Relaxed structures: Hg0.375Zn0.625S0.25Te0.75/MgS on ZnSe0.55Te0.45(110)

Each layer is strained to the substrate's lattice, and an alloy is one quasirandom cell.

Bulk Hg0.375Zn0.625S0.25Te0.75, strained in its (110) plane (6 Hg, 4 S, 12 Te and 10 Zn atoms), relaxed in r2SCAN+rVV10:
32
Lattice="8.2661 0 0 0 11.69 0 0 0 8.9244" pbc="T T T"
Hg 4.266 0.108 1.107
Hg 8.141 0.116 1.114
Te 6.119 4.221 1.131
Te 2.155 4.398 1.099
Hg 8.174 6.038 1.146
Zn 4.234 5.934 1.187
Te 6.236 9.847 1.16
Te 2.034 10.058 1.35
Te 8.206 1.689 3.363
Zn 2.089 3.064 3.352
Te 4.176 7.232 3.432
Te 4.171 1.537 3.498
Zn 1.867 8.514 3.468
Zn 6.158 3.213 3.621
S 8.17 7.284 3.573
Zn 6.336 8.732 3.565
S 6.224 10.238 5.342
Hg 0.119 0.037 5.529
Zn 4.27 5.696 5.541
Zn 4.311 11.532 5.485
Te 1.998 4.454 5.55
S 6.255 4.492 5.576
Zn 8.13 5.999 5.575
Te 2.21 10.007 5.573
Hg 6.202 8.858 7.432
Zn 6.164 3.182 7.546
Te 4.187 1.461 7.597
S 8.102 7.109 7.619
Te 8.224 1.636 7.761
Zn 2.11 3.043 7.751
Te 4.159 7.04 7.771
Hg 1.857 8.58 7.977

A superlattice of the two layers (12 Hg, 32 Mg, 40 S, 24 Te and 20 Zn atoms), relaxed in r2SCAN:
128
Lattice="8.2661 0 0 0 11.69 0 0 0 33.368" pbc="T T T"
Hg 8.253 0.164 0.974
Zn 4.16 6.13 1.031
Hg 4.157 0.159 1.212
Te 6.088 4.423 1.231
Te 2.166 4.47 1.181
Te 6.226 9.998 1.247
Hg 8.235 6.149 1.329
Te 2.041 10.015 1.266
Te 8.204 1.781 3.241
Zn 2.091 3.164 3.443
Te 4.159 7.316 3.402
Zn 1.878 8.63 3.51
Te 4.177 1.641 3.553
Zn 6.165 3.336 3.631
Zn 6.287 8.857 3.621
S 8.156 7.427 3.665
Hg 0.052 0.17 5.44
S 6.187 10.324 5.429
Zn 4.274 5.791 5.527
Zn 4.286 11.635 5.54
Te 1.993 4.553 5.62
S 6.257 4.573 5.614
Zn 8.121 6.092 5.635
Te 2.165 10.15 5.589
Hg 6.214 8.949 7.534
Zn 6.166 3.28 7.602
Te 4.184 1.56 7.652
Te 8.215 1.71 7.744
S 8.112 7.201 7.679
Zn 2.098 3.119 7.809
Te 4.16 7.126 7.774
Hg 1.873 8.685 7.969
Hg 8.163 0.207 10.034
Hg 4.264 0.186 10.073
Te 6.114 4.308 10.111
Te 2.156 4.458 10.092
Zn 4.222 6.012 10.113
Hg 8.183 6.102 10.124
Te 6.247 9.945 10.18
Te 2.036 10.128 10.294
Te 8.208 1.763 12.312
Zn 2.097 3.13 12.367
Te 4.173 7.307 12.367
Zn 1.865 8.581 12.42
Te 4.185 1.607 12.471
Zn 6.166 3.286 12.611
S 8.167 7.357 12.56
Zn 6.333 8.807 12.59
S 6.216 10.279 14.4
Hg 0.055 0.184 14.532
Zn 4.275 5.782 14.471
Zn 8.127 6.061 14.543
Te 2.182 10.159 14.47
Zn 4.335 11.641 14.493
Te 2.004 4.514 14.569
S 6.256 4.548 14.585
Te 4.199 1.52 16.613
Zn 6.171 3.267 16.618
S 8.14 7.166 16.617
Hg 6.22 8.982 16.577
Te 4.2 7.118 16.702
Te 8.205 1.635 16.849
Zn 2.095 3.071 16.776
Hg 1.924 8.68 16.797
Mg 8.259 5.771 18.643
S 6.229 4.339 18.734
S 2.053 4.343 18.767
S 2.059 10.218 18.888
S 6.217 10.221 18.855
Mg 4.143 11.549 18.851
Mg 4.15 5.608 18.965
Mg 0.001 11.54 18.955
S 0.008 7.227 20.649
S 4.134 1.424 20.74
Mg 2.058 2.8 20.7
Mg 6.218 2.788 20.671
Mg 2.063 8.623 20.742
Mg 6.21 8.61 20.708
S 0.008 1.42 20.82
S 4.135 7.242 20.781
S 2.072 4.327 22.642
S 6.199 4.321 22.619
Mg 0.001 5.72 22.61
S 6.202 10.153 22.648
Mg 4.137 5.718 22.71
S 2.071 10.158 22.679
Mg 0.003 11.551 22.715
Mg 4.137 11.567 22.666
S 0 1.408 24.619
S 4.136 1.403 24.598
Mg 2.068 2.806 24.583
Mg 6.201 2.809 24.575
S 0 7.235 24.565
S 4.136 7.244 24.632
Mg 2.067 8.638 24.609
Mg 6.202 8.641 24.592
S 2.068 4.328 26.522
S 6.2 4.325 26.522
Mg 0 5.728 26.52
S 2.067 10.168 26.538
S 6.201 10.167 26.526
Mg 0 11.568 26.539
Mg 4.134 11.573 26.539
Mg 4.135 5.724 26.566
S 0 1.402 28.46
S 4.134 1.402 28.478
Mg 2.065 2.799 28.453
Mg 6.202 2.802 28.46
S 8.265 7.248 28.466
S 4.135 7.254 28.502
Mg 2.065 8.65 28.473
Mg 6.202 8.653 28.465
S 2.071 4.348 30.372
S 6.196 4.343 30.392
Mg 0 5.717 30.418
Mg 4.134 5.71 30.427
S 2.074 10.184 30.407
S 6.193 10.185 30.403
Mg 0.002 11.558 30.393
Mg 4.132 11.577 30.432
S 0.003 1.53 32.189
S 4.128 1.463 32.318
Mg 2.081 2.823 32.287
Mg 6.184 2.807 32.304
S 0.002 7.288 32.296
Mg 2.061 8.595 32.274
Mg 6.206 8.582 32.257
S 4.134 7.252 32.351
